Relaxed structures from a DFT study of interstitial H in amorphous Ga-Zn oxide (Ga:Zn = 5:1)

They can include metastable forms and reference structures, such as a clean host or a free molecule. Learned potentials proposed many of the starting structures, and made any amorphous part.

A periodic cell (Ga60HO102Zn12, charge +1), relaxed in r2SCAN:
175
Lattice="12.8269 0 0 0 12.8269 0 0 0 12.8269" pbc="T T T"
O 5.326 6.053 0.172
Ga 5.058 12.795 0.217
Ga 1.53 4.068 0.295
O 8.05 5.161 0.279
O 2.411 8.805 0.329
Ga 8.444 9.022 0.424
O 6.671 2.784 0.76
Ga 6.278 4.591 0.754
O 10.255 8.843 0.803
Ga 3.82 9.923 0.76
Ga 1.262 11.763 0.767
O 11.198 1.042 0.924
O 12.526 4.816 1.003
O 0.073 10.325 0.987
O 12.71 7.562 1.13
O 2.213 5.567 1.339
Ga 5.695 7.696 1.309
Ga 11.02 10.506 1.338
O 3.819 0.77 1.372
Ga 0.158 1.774 1.377
O 6.388 12.479 1.435
Ga 3.571 2.536 1.465
Ga 1.097 8.897 1.613
O 2.65 11.087 1.743
O 9.321 11.275 1.706
O 7.437 8.236 1.801
O 1.801 2.936 1.948
Ga 8.714 4.807 1.96
O 0.804 0.169 2.123
Zn 7.062 1.361 2.051
Ga 0.618 6.181 2.093
O 4.937 9.459 2.196
O 4.592 3.906 2.29
Ga 11.361 4.343 2.392
O 10.127 5.913 2.38
Ga 10.409 1.596 2.497
Ga 3.566 5.516 2.54
O 9.656 3.359 2.599
O 6.987 4.941 2.586
O 4.765 6.847 2.671
Zn 5.742 11.217 2.738
O 12.083 2.661 2.787
O 1.552 7.742 3.046
O 8.76 0.857 3.117
O 11.646 10.63 3.189
Zn 2.916 12.7 3.218
Ga 8.807 11.821 3.365
Ga 7.728 8.874 3.542
Ga 12.648 12.148 3.513
O 12.457 5.495 3.566
Ga 5.934 3.896 3.683
O 7.352 10.696 3.688
O 6.626 2.214 3.801
Zn 4.635 8.419 3.833
O 11.326 0.535 3.86
Zn 1.788 3.346 3.91
Ga 10.593 6.832 3.912
O 9.428 8.376 4.017
O 4.473 11.823 4.058
O 2.986 1.798 4.231
O 2.88 5.074 4.228
O 11.864 8.118 4.309
Ga 10.752 9.672 4.575
O 1.246 12.107 4.65
Ga 0.78 7.689 4.725
O 6.445 8.224 4.659
Ga 8.298 1.864 4.77
O 9.608 11.168 4.89
Ga 11.887 1.916 4.986
H 5.508 1.133 5.145
O 0.306 3.274 5.159
O 5.493 4.754 5.292
O 3.625 7.709 5.266
O 10.109 2.442 5.38
O 10.528 5.612 5.36
Ga 3.91 5.879 5.546
Ga 12.366 4.95 5.601
O 7.938 0.294 5.697
O 1.323 9.117 5.806
Ga 4.929 11.665 5.778
O 5.112 0.895 6.019
Ga 3.401 1.803 5.969
O 0.697 6.357 6.021
O 7.575 2.94 6.192
Ga 8.238 11.269 6.21
O 12.223 0.712 6.449
Ga 7.024 8.012 6.38
O 11.219 9.791 6.432
Ga 1.003 12.611 6.383
O 7.7 6.255 6.54
Ga 3.084 8.996 6.497
Ga 6.879 4.562 6.653
O 8.382 9.253 6.652
O 6.429 11.188 6.746
O 3.899 10.565 6.786
Ga 9.543 5.93 6.937
Ga 0.103 9.705 7.041
O 2.398 0.721 7.087
Zn 6.94 1.246 7.068
Ga 10.098 3.05 7.124
Zn 10.652 0.021 7.227
O 3.215 3.063 7.309
O 11.751 4.027 7.259
O 4.043 5.946 7.39
O 5.68 8.451 7.549
Ga 9.959 8.884 7.532
O 0.857 11.265 7.635
O 9.29 11.655 7.729
O 9.084 4.381 7.848
Zn 1.115 7.101 7.831
O 10.395 7.186 7.818
O 2.795 8.148 8.102
O 9.949 1.583 8.222
Ga 4.136 4.328 8.215
O 6.022 4.246 8.295
Ga 5.738 10.266 8.286
O 0.02 8.638 8.506
Ga 2.362 1.761 8.695
Ga 4.468 7.556 8.671
O 7.038 0.977 8.889
Ga 12.638 4.127 8.877
O 1.013 5.526 8.862
O 4.746 11.622 9.228
O 10.054 9.476 9.325
O 7.239 10.139 9.407
Ga 8.861 10.918 9.391
Ga 8.752 1.048 9.529
O 0.946 2.773 9.482
Ga 1.153 11.475 9.481
O 1.495 0.404 9.735
O 3.93 1.819 9.723
Zn 5.399 0.499 9.755
Zn 9.488 4.092 9.812
Ga 6.487 4.998 9.949
Ga 11.8 9.29 9.865
O 3.505 4.455 9.956
O 5.403 6.518 9.996
O 4.853 9.07 9.956
O 12.217 11.119 9.964
O 11.354 4.242 10.165
O 8.207 5.471 10.242
Ga 2.024 5.505 10.375
O 2.164 10.286 10.427
Ga 3.964 10.599 10.522
O 9.082 12.334 10.517
O 8.696 2.47 10.748
Ga 0.488 1.53 10.918
O 2.829 7.073 10.925
O 11.445 1.096 10.951
Ga 4.24 3.068 11.034
Zn 6.692 9.231 11.048
O 6.012 3.683 11.183
O 12.478 8.482 11.333
Zn 1.632 8.599 11.362
Ga 11.762 12.148 11.436
O 0.833 4.997 11.64
Ga 4.564 7.074 11.585
O 5.747 0.982 11.655
Ga 8.745 6.253 11.805
O 7.997 7.903 11.848
Ga 7.211 2.155 11.926
Ga 11.72 4.716 11.974
O 10.606 6.315 11.995
O 0.642 12.544 12.091
Ga 10.257 1.871 12.265
O 4.319 11.227 12.278
O 7.732 10.478 12.385
O 10.605 11.26 12.445
O 0.635 2.445 12.524
O 3.343 3.349 12.605
O 5.137 8.569 12.553
Ga 8.819 11.94 12.644
O 10.47 3.595 12.713
Ga 11.441 7.778 12.691
O 8.619 0.96 12.813

A periodic cell (Ga60HO102Zn12, charge +1), relaxed in HSE06:
175
Lattice="12.8269 0 0 0 12.8269 0 0 0 12.8269" pbc="T T T"
O 5.34 6.052 0.163
Ga 5.061 12.797 0.214
Ga 1.519 4.063 0.3
O 8.064 5.179 0.289
O 2.404 8.837 0.335
Ga 8.452 9.023 0.422
O 6.683 2.796 0.748
Ga 6.3 4.603 0.751
O 10.262 8.85 0.792
Ga 3.819 9.939 0.764
Ga 1.26 11.763 0.785
O 11.195 1.05 0.939
O 12.517 4.814 0.999
O 0.077 10.326 1.025
O 12.714 7.552 1.112
O 2.202 5.556 1.349
Ga 5.694 7.705 1.297
Ga 11.019 10.508 1.345
O 3.838 0.792 1.364
Ga 0.155 1.773 1.383
Ga 3.569 2.549 1.45
O 6.38 12.489 1.439
Ga 1.088 8.882 1.609
O 2.673 11.124 1.735
O 9.324 11.276 1.705
O 7.433 8.248 1.794
O 1.805 2.934 1.948
Zn 7.066 1.369 2.048
Ga 8.72 4.815 1.967
O 0.79 0.168 2.129
Ga 0.61 6.178 2.09
O 4.937 9.462 2.186
O 4.59 3.905 2.291
Ga 11.366 4.348 2.398
O 10.125 5.913 2.399
Ga 10.415 1.608 2.511
Ga 3.566 5.51 2.535
O 9.668 3.368 2.585
O 6.991 4.936 2.579
O 4.758 6.848 2.646
Zn 5.749 11.217 2.739
O 12.087 2.67 2.779
O 1.531 7.741 3.044
O 8.768 0.86 3.124
O 11.626 10.65 3.197
Zn 2.938 12.705 3.216
Ga 8.811 11.823 3.361
Ga 7.733 8.876 3.535
Ga 12.642 12.155 3.522
O 12.454 5.5 3.562
Ga 5.937 3.897 3.674
O 7.363 10.693 3.672
O 6.639 2.225 3.796
Zn 4.655 8.404 3.825
O 11.336 0.555 3.869
Zn 1.791 3.34 3.914
Ga 10.59 6.837 3.921
O 9.428 8.38 4.014
O 4.489 11.829 4.066
O 2.89 5.072 4.224
O 2.975 1.79 4.257
O 11.857 8.125 4.301
Ga 10.744 9.677 4.574
Ga 0.764 7.688 4.722
O 6.46 8.222 4.655
O 1.226 12.098 4.666
Ga 8.29 1.86 4.777
O 9.597 11.166 4.888
Ga 11.879 1.92 5.009
O 0.288 3.282 5.148
H 5.485 1.109 5.155
O 5.499 4.763 5.274
O 3.638 7.709 5.262
O 10.1 2.444 5.39
O 10.533 5.624 5.369
Ga 3.916 5.881 5.535
Ga 12.36 4.951 5.604
O 7.93 0.295 5.702
O 1.321 9.098 5.814
Ga 4.927 11.65 5.783
O 5.098 0.88 6.028
Ga 3.392 1.788 5.988
O 0.686 6.358 6.014
O 7.563 2.948 6.189
Ga 8.238 11.273 6.212
Ga 7.033 8.012 6.376
O 11.221 9.781 6.424
Ga 0.992 12.611 6.391
O 12.218 0.715 6.458
O 7.698 6.252 6.537
Ga 3.083 8.983 6.494
Ga 6.867 4.568 6.642
O 8.386 9.252 6.649
O 6.429 11.173 6.739
O 3.891 10.553 6.772
Ga 9.537 5.929 6.94
Ga 0.102 9.705 7.037
O 2.376 0.725 7.103
Zn 6.931 1.26 7.064
Ga 10.1 3.052 7.13
Zn 10.646 0.037 7.247
O 3.228 3.046 7.326
O 11.755 4.017 7.259
O 4.043 5.939 7.373
Ga 9.959 8.889 7.528
O 5.695 8.451 7.551
O 0.841 11.266 7.64
O 9.293 11.649 7.724
O 9.091 4.383 7.847
Zn 1.114 7.093 7.828
O 10.37 7.191 7.822
O 2.807 8.129 8.094
O 9.935 1.591 8.231
Ga 4.13 4.335 8.21
O 6.014 4.26 8.286
Ga 5.76 10.262 8.293
O 0.017 8.635 8.495
Ga 2.356 1.759 8.71
Ga 4.481 7.56 8.665
O 7.032 0.96 8.88
Ga 12.636 4.127 8.879
O 1.007 5.527 8.873
O 4.765 11.609 9.229
O 10.069 9.486 9.314
O 7.256 10.131 9.406
Ga 8.87 10.918 9.386
Ga 8.736 1.045 9.531
O 0.933 2.765 9.481
Ga 1.157 11.475 9.483
O 1.484 0.403 9.746
O 3.913 1.81 9.748
Zn 5.394 0.501 9.759
Zn 9.481 4.087 9.819
O 3.492 4.455 9.945
Ga 6.479 4.995 9.944
Ga 11.808 9.286 9.857
O 5.387 6.509 9.991
O 4.865 9.066 9.952
O 12.231 11.108 9.977
O 11.351 4.258 10.155
O 8.195 5.465 10.252
Ga 2.017 5.505 10.383
O 2.18 10.287 10.412
Ga 3.977 10.592 10.519
O 9.086 12.331 10.507
O 8.669 2.467 10.735
Ga 0.485 1.53 10.923
O 11.453 1.084 10.967
Ga 4.228 3.083 11.029
O 2.822 7.061 10.952
Zn 6.709 9.227 11.047
O 5.998 3.68 11.167
O 12.478 8.485 11.328
Zn 1.639 8.608 11.362
Ga 11.78 12.14 11.443
O 0.828 4.979 11.64
Ga 4.563 7.067 11.584
O 5.762 0.971 11.656
Ga 8.749 6.255 11.801
O 8.012 7.905 11.848
Ga 7.208 2.153 11.92
Ga 11.715 4.716 11.965
O 10.608 6.318 11.993
O 0.651 12.529 12.102
Ga 10.265 1.858 12.277
O 4.331 11.223 12.273
O 7.751 10.478 12.385
O 0.64 2.431 12.533
O 5.129 8.561 12.546
O 10.617 11.274 12.458
O 3.333 3.358 12.598
Ga 8.832 11.939 12.644
O 10.468 3.587 12.679
Ga 11.443 7.78 12.681
O 8.628 0.955 12.796

A periodic cell (Ga60HO102Zn12, charge -1), relaxed in r2SCAN:
175
Lattice="12.8269 0 0 0 12.8269 0 0 0 12.8269" pbc="T T T"
O 5.343 6.003 0.205
Ga 5.116 12.759 0.163
Ga 1.527 4.095 0.296
O 2.412 8.817 0.297
O 7.996 5.16 0.429
Ga 8.459 9.184 0.513
O 10.307 8.825 0.608
O 6.631 2.74 0.698
Ga 3.836 9.894 0.788
Ga 1.297 11.779 0.82
O 11.251 1.064 0.914
O 0.055 10.343 0.904
Ga 6.207 4.531 0.95
O 12.512 4.829 1.002
O 3.763 0.755 1.111
O 12.731 7.578 1.099
Ga 5.729 7.674 1.323
Ga 10.995 10.441 1.292
Ga 0.201 1.785 1.395
Ga 3.566 2.495 1.369
O 2.207 5.56 1.373
O 6.331 12.448 1.505
Ga 1.106 8.944 1.583
O 7.439 8.273 1.828
O 9.173 10.742 1.78
O 2.589 10.985 1.833
O 1.819 2.918 1.936
Zn 7.137 1.325 1.972
Ga 8.615 4.773 2.127
Ga 0.618 6.214 2.097
O 0.79 0.16 2.176
O 4.588 3.854 2.235
O 4.955 9.485 2.223
Ga 11.333 4.347 2.372
O 10.065 5.87 2.443
Ga 10.405 1.564 2.465
Ga 3.596 5.48 2.547
O 9.655 3.313 2.581
O 6.893 4.832 2.743
O 4.737 6.866 2.661
O 12.093 2.68 2.804
Zn 5.649 11.271 2.863
O 8.809 0.707 3
O 1.558 7.785 3.024
O 11.618 10.638 3.116
Ga 8.775 11.71 3.272
O 12.418 5.547 3.543
Ga 12.574 12.15 3.525
Zn 2.723 12.522 3.499
Ga 7.728 8.9 3.563
O 6.884 2.234 3.67
Zn 4.646 8.443 3.841
O 7.29 10.721 3.822
O 11.298 0.571 3.856
Zn 1.88 3.277 3.939
Ga 5.795 3.703 3.914
Ga 10.63 6.834 3.914
O 9.44 8.365 4.001
O 2.94 5.052 4.245
O 4.326 11.655 4.195
O 2.681 1.533 4.307
O 11.899 8.146 4.258
Ga 10.759 9.666 4.522
Ga 8.361 1.912 4.747
Ga 0.823 7.76 4.716
O 6.456 8.203 4.665
O 1.076 11.941 4.744
O 9.624 11.154 4.828
Ga 11.916 2.022 4.891
H 4.639 2.885 4.866
O 0.339 3.364 5.128
O 10.135 2.562 5.335
O 5.627 5.044 5.315
O 3.619 7.739 5.269
O 10.572 5.66 5.393
Ga 12.408 5.009 5.587
Ga 3.97 5.922 5.553
O 8.275 0.382 5.82
O 1.382 9.159 5.819
Ga 3.607 1.808 5.886
Ga 4.875 11.775 5.918
O 0.726 6.42 6.003
O 7.528 3 6.132
Ga 8.227 11.201 6.129
O 5.019 0.722 6.388
O 12.112 0.816 6.364
Ga 7.044 7.996 6.382
O 11.258 9.777 6.363
Ga 0.899 12.751 6.393
Ga 3.127 9 6.544
O 7.794 6.298 6.606
O 8.43 9.21 6.602
Ga 6.921 4.635 6.653
O 6.469 11.158 6.698
Zn 10.306 0.18 6.79
Zn 6.807 1.266 6.899
O 3.996 10.515 6.945
O 2.327 0.814 7.027
Ga 9.615 5.964 6.986
Ga 0.133 9.807 6.993
Ga 10.163 3.098 7.115
O 3.258 3.061 7.307
O 11.793 4.083 7.252
O 4.004 5.98 7.412
Ga 10.015 8.909 7.496
O 5.707 8.402 7.567
O 0.8 11.37 7.647
O 9.328 11.569 7.617
Zn 1.121 7.152 7.823
O 9.132 4.405 7.872
O 10.482 7.223 7.852
O 2.811 8.158 8.147
O 9.979 1.609 8.159
Ga 4.16 4.343 8.176
Ga 5.731 10.26 8.234
O 6.048 4.317 8.286
O 0.061 8.719 8.451
Ga 2.386 1.779 8.628
Ga 4.484 7.542 8.708
O 7.048 1.022 8.759
Ga 12.663 4.151 8.874
O 0.986 5.59 8.874
O 10.096 9.503 9.297
O 7.269 10.07 9.33
Ga 8.856 10.91 9.254
O 4.832 11.606 9.276
Ga 8.731 1.115 9.406
O 0.982 2.812 9.474
Ga 1.167 11.504 9.479
O 1.49 0.436 9.731
Zn 5.435 0.54 9.662
O 3.907 1.786 9.754
Zn 9.496 4.133 9.847
Ga 11.837 9.29 9.836
O 3.496 4.483 9.914
Ga 6.5 4.989 9.969
O 5.421 6.505 10.041
O 4.886 9.038 9.996
O 12.28 11.087 10.092
O 11.373 4.227 10.159
Ga 2.022 5.527 10.367
O 8.201 5.465 10.365
O 2.208 10.304 10.389
O 9.049 12.352 10.376
Ga 4.015 10.586 10.537
O 8.703 2.47 10.698
Ga 0.513 1.57 10.898
O 2.855 7.066 10.937
O 11.482 1.077 10.959
Ga 4.188 3.104 10.983
Zn 6.757 9.167 10.991
O 5.99 3.59 11.079
O 12.536 8.381 11.238
Zn 1.677 8.623 11.319
Ga 11.846 12.156 11.529
O 5.935 0.807 11.582
O 0.829 5.029 11.642
Ga 4.577 7.043 11.632
Ga 7.197 2.174 11.856
Ga 11.717 4.7 11.97
Ga 8.694 6.257 11.959
O 10.583 6.27 12.004
O 7.983 7.932 11.968
O 0.712 12.591 12.15
Ga 10.288 1.859 12.247
O 7.715 10.52 12.268
O 4.314 11.184 12.303
Ga 8.758 12.003 12.256
O 0.623 2.48 12.519
O 10.55 11.426 12.53
O 3.32 3.415 12.56
Ga 11.494 7.724 12.608
O 5.12 8.535 12.601
O 10.461 3.581 12.691
O 8.646 0.952 12.765

A periodic cell (Ga60HO102Zn12, charge -1), relaxed in HSE06:
175
Lattice="12.8269 0 0 0 12.8269 0 0 0 12.8269" pbc="T T T"
Ga 5.121 12.764 0.148
O 5.354 6.005 0.196
Ga 1.509 4.093 0.299
O 2.403 8.859 0.305
O 8.002 5.185 0.443
Ga 8.47 9.192 0.516
O 10.32 8.834 0.593
O 6.657 2.754 0.686
Ga 3.835 9.918 0.794
Ga 1.3 11.783 0.843
O 11.256 1.082 0.934
O 3.773 0.796 1.04
Ga 6.217 4.539 0.951
O 12.495 4.815 1.004
O 0.064 10.344 0.951
O 12.734 7.556 1.075
Ga 3.564 2.519 1.339
Ga 5.727 7.684 1.311
Ga 10.995 10.438 1.304
Ga 0.204 1.79 1.414
O 2.191 5.55 1.385
O 6.308 12.466 1.512
Ga 1.089 8.916 1.573
O 7.433 8.284 1.819
O 9.179 10.706 1.804
O 2.631 11.046 1.829
O 1.824 2.915 1.938
Zn 7.136 1.332 1.973
Ga 8.616 4.773 2.131
Ga 0.606 6.203 2.096
O 0.773 0.161 2.187
O 4.593 3.861 2.21
O 4.954 9.485 2.214
Ga 11.335 4.349 2.392
Ga 10.405 1.568 2.479
Ga 3.598 5.476 2.535
O 10.061 5.862 2.471
O 9.668 3.318 2.562
O 4.731 6.867 2.637
O 6.895 4.824 2.74
O 12.095 2.684 2.818
Zn 5.645 11.27 2.863
O 8.815 0.698 2.99
O 1.531 7.783 3.021
O 11.603 10.654 3.129
Ga 8.771 11.707 3.27
O 12.417 5.548 3.544
Ga 12.564 12.157 3.537
Zn 2.718 12.506 3.537
Ga 7.733 8.904 3.551
O 6.913 2.252 3.668
Zn 4.67 8.427 3.834
O 7.288 10.718 3.811
O 11.298 0.584 3.866
Zn 1.892 3.273 3.948
Ga 5.797 3.699 3.911
Ga 10.62 6.836 3.928
O 9.437 8.364 4.005
O 2.958 5.049 4.236
O 4.332 11.65 4.209
O 2.674 1.525 4.339
O 11.889 8.148 4.25
Ga 10.749 9.667 4.521
Ga 0.806 7.763 4.715
O 6.475 8.198 4.662
Ga 8.36 1.918 4.763
H 4.638 2.872 4.825
O 9.61 11.146 4.825
O 1.059 11.946 4.761
Ga 11.912 2.032 4.899
O 0.334 3.372 5.126
O 10.131 2.571 5.341
O 5.633 5.04 5.308
O 3.633 7.738 5.265
O 10.581 5.669 5.406
Ga 3.98 5.921 5.541
Ga 12.408 5.01 5.594
O 8.277 0.383 5.816
O 1.383 9.149 5.823
Ga 3.591 1.785 5.913
Ga 4.88 11.761 5.926
O 0.719 6.424 5.996
O 7.517 3 6.14
Ga 8.229 11.194 6.13
O 5.009 0.71 6.385
O 12.106 0.825 6.365
Ga 7.056 7.99 6.377
O 11.263 9.768 6.355
Ga 0.884 12.756 6.409
Ga 3.13 8.986 6.54
O 7.795 6.289 6.604
O 8.435 9.205 6.603
Ga 6.913 4.634 6.65
O 6.474 11.147 6.695
Zn 10.289 0.192 6.786
Zn 6.798 1.262 6.894
O 4.007 10.494 6.941
Ga 9.611 5.962 6.992
Ga 0.135 9.809 6.99
O 2.306 0.815 7.054
Ga 10.175 3.1 7.125
O 3.272 3.044 7.319
O 11.805 4.073 7.254
O 4.005 5.972 7.395
Ga 10.021 8.911 7.49
O 5.726 8.395 7.567
O 9.333 11.562 7.606
O 0.785 11.37 7.655
Zn 1.121 7.145 7.823
O 9.145 4.405 7.873
O 10.463 7.226 7.854
O 2.824 8.139 8.139
O 9.968 1.612 8.158
Ga 4.154 4.347 8.17
Ga 5.742 10.252 8.236
O 6.04 4.328 8.284
O 0.058 8.718 8.441
Ga 2.38 1.779 8.649
O 7.043 0.99 8.746
Ga 4.499 7.542 8.698
Ga 12.664 4.152 8.88
O 0.983 5.591 8.886
Ga 8.863 10.909 9.24
O 10.111 9.513 9.283
O 7.28 10.072 9.328
O 4.841 11.595 9.273
Ga 8.717 1.115 9.399
O 0.969 2.803 9.48
Ga 1.168 11.506 9.485
O 1.483 0.434 9.748
Zn 5.432 0.536 9.668
O 3.894 1.78 9.775
Ga 11.844 9.289 9.826
Zn 9.486 4.132 9.857
O 3.477 4.483 9.899
Ga 6.49 4.987 9.969
O 5.401 6.496 10.037
O 4.898 9.035 9.988
O 11.368 4.248 10.148
O 12.291 11.078 10.107
Ga 2.013 5.528 10.379
O 8.184 5.465 10.376
O 2.221 10.305 10.373
O 9.059 12.349 10.356
Ga 4.026 10.579 10.531
O 8.662 2.476 10.665
Ga 0.511 1.567 10.911
O 11.491 1.064 10.977
Ga 4.172 3.119 10.977
O 2.843 7.055 10.971
Zn 6.775 9.173 10.99
O 5.97 3.592 11.072
O 12.535 8.388 11.233
Zn 1.683 8.633 11.32
Ga 11.86 12.146 11.541
O 5.966 0.794 11.576
O 0.815 5.018 11.644
Ga 4.575 7.039 11.632
Ga 7.197 2.179 11.845
Ga 11.705 4.702 11.961
Ga 8.69 6.264 11.959
O 10.579 6.274 12.004
O 7.997 7.942 11.97
Ga 8.773 12.009 12.226
O 0.717 12.572 12.165
Ga 10.308 1.844 12.266
O 7.738 10.529 12.271
O 4.333 11.179 12.293
O 0.626 2.467 12.533
O 3.298 3.444 12.544
O 10.442 3.577 12.639
Ga 11.492 7.725 12.594
O 5.108 8.53 12.595
O 10.56 11.444 12.553
O 8.666 0.951 12.736

A periodic cell (Ga60HO102Zn12, charge -1), relaxed in r2SCAN:
175
Lattice="12.8269 0 0 0 12.8269 0 0 0 12.8269" pbc="T T T"
O 5.422 5.996 0.121
Ga 4.982 12.704 0.081
O 2.415 8.648 0.199
O 10.371 8.916 0.25
Ga 1.532 4.082 0.31
O 7.984 5.197 0.447
Ga 8.496 9.128 0.46
O 6.705 2.667 0.745
Ga 3.836 9.739 0.666
O 0.018 10.378 0.818
Ga 6.205 4.463 0.938
Ga 1.305 11.801 0.868
O 3.641 0.714 1.044
O 12.497 4.798 0.994
O 12.732 7.653 1.122
O 11.259 1.213 1.223
Ga 3.605 2.484 1.328
Ga 5.769 7.567 1.265
Ga 11 10.379 1.275
O 2.215 5.57 1.351
O 6.183 12.341 1.392
Ga 1.196 9.048 1.537
Ga 0.209 1.864 1.588
O 2.467 10.711 1.742
O 7.469 8.149 1.764
O 1.887 2.932 1.947
O 9.211 10.248 1.935
Zn 6.968 1.187 1.998
O 4.62 3.912 1.999
Ga 8.765 4.777 2.044
Ga 0.69 6.313 2.084
O 9.931 3.378 2.244
O 4.882 9.387 2.179
O 0.879 0.184 2.268
O 8.696 0.29 2.274
Ga 11.5 4.386 2.517
Ga 3.636 5.421 2.495
O 10.15 5.905 2.49
O 4.85 6.746 2.65
Ga 10.056 1.516 2.687
Zn 5.511 11.163 2.734
O 7.083 4.606 2.782
O 1.613 7.851 2.997
O 12.417 2.831 3.11
O 11.624 10.72 3.101
Ga 8.635 11.539 3.104
O 5.835 1.967 3.49
Ga 7.735 8.841 3.474
O 12.567 5.622 3.562
Ga 12.515 12.244 3.574
Zn 2.636 12.801 3.591
O 7.148 10.635 3.697
Zn 4.638 8.34 3.774
Zn 1.741 3.428 3.941
Ga 10.656 6.895 3.934
O 11.27 0.685 3.964
O 4.256 11.844 4.033
Ga 6.235 3.679 4.111
O 9.413 8.34 4.108
H 5.492 1.387 4.192
O 2.956 5.059 4.199
O 11.92 8.221 4.199
O 2.782 1.797 4.382
Ga 10.728 9.709 4.465
O 6.453 8.165 4.602
Ga 8.77 2.014 4.747
Ga 0.842 7.813 4.672
O 9.523 11.161 4.699
O 1.06 12.112 4.789
Ga 12.008 2.152 4.978
O 3.63 7.716 5.247
O 0.447 3.476 5.424
O 5.507 4.801 5.412
O 10.644 5.718 5.388
Ga 3.961 5.892 5.53
O 10.341 2.758 5.593
O 7.334 3.064 5.618
Ga 12.443 5.101 5.729
Ga 4.882 11.83 5.727
O 1.402 9.239 5.766
O 8.441 0.504 5.873
O 0.757 6.534 6.026
O 5.033 0.855 6.069
Ga 3.428 1.782 6.061
Ga 8.304 11.286 6.112
Ga 7.036 8.059 6.319
O 11.235 9.814 6.307
O 12.152 0.918 6.473
O 7.73 6.351 6.502
Ga 3.155 9.032 6.474
Ga 0.844 12.748 6.501
O 8.384 9.307 6.615
O 6.495 11.33 6.571
Zn 6.826 1.192 6.74
Ga 7.069 4.59 6.733
O 4.042 10.573 6.758
Zn 10.35 0.316 6.889
Ga 9.558 5.992 6.901
Ga 0.114 9.786 6.949
O 2.321 0.747 7.163
O 3.248 3.065 7.372
Ga 10.274 3.214 7.364
O 11.768 4.319 7.43
O 4.065 5.993 7.398
Ga 9.995 8.934 7.439
O 5.704 8.505 7.515
O 8.887 4.394 7.574
O 9.407 11.607 7.592
O 0.715 11.346 7.695
O 10.389 7.24 7.811
Zn 1.214 7.188 7.851
O 2.882 8.228 8.097
Ga 5.781 10.363 8.078
Ga 4.223 4.359 8.167
O 9.997 1.682 8.307
O 6.099 4.194 8.291
O 0.035 8.694 8.395
O 6.985 0.819 8.577
Ga 4.542 7.549 8.669
Ga 2.344 1.768 8.754
O 1.129 5.6 8.869
Ga 12.752 4.229 8.973
Ga 8.879 10.915 9.201
O 4.789 11.538 9.193
O 10.103 9.504 9.253
O 7.248 10.151 9.264
Ga 8.604 1.102 9.356
Ga 1.119 11.469 9.522
Zn 5.427 0.474 9.637
O 0.976 2.805 9.583
O 1.423 0.405 9.782
O 3.908 1.72 9.773
Ga 11.827 9.209 9.815
O 3.534 4.434 9.886
O 5.528 6.442 9.938
Ga 6.585 4.881 9.984
O 4.909 8.921 10.074
O 11.422 4.372 10.17
O 12.27 10.993 10.21
O 2.195 10.232 10.314
O 9.032 12.352 10.317
O 8.242 2.544 10.408
Zn 9.584 3.909 10.416
O 8.284 5.386 10.372
Ga 2.109 5.505 10.398
Ga 4.002 10.489 10.457
O 2.971 7.052 10.825
Zn 6.797 9.214 10.931
Ga 0.502 1.527 11.028
Ga 4.187 3.073 10.975
O 11.489 1.007 11.084
O 12.588 8.208 11.12
O 5.931 3.637 11.21
Zn 1.701 8.53 11.238
Ga 4.706 7.074 11.515
O 5.882 0.772 11.553
Ga 11.86 12.075 11.63
O 0.88 5.043 11.653
Ga 7.157 2.134 11.866
Ga 8.691 6.268 11.935
O 7.97 7.932 11.891
Ga 11.752 4.686 12.014
O 10.577 6.223 12.108
O 4.225 11.117 12.223
Ga 8.729 12.05 12.18
O 0.723 12.617 12.204
O 10.299 3.526 12.291
O 7.76 10.526 12.258
O 8.686 1.025 12.53
Ga 10.429 1.749 12.483
O 3.22 3.309 12.487
O 0.493 2.508 12.619
Ga 11.57 7.678 12.561
O 5.171 8.521 12.597
O 10.498 11.621 12.727
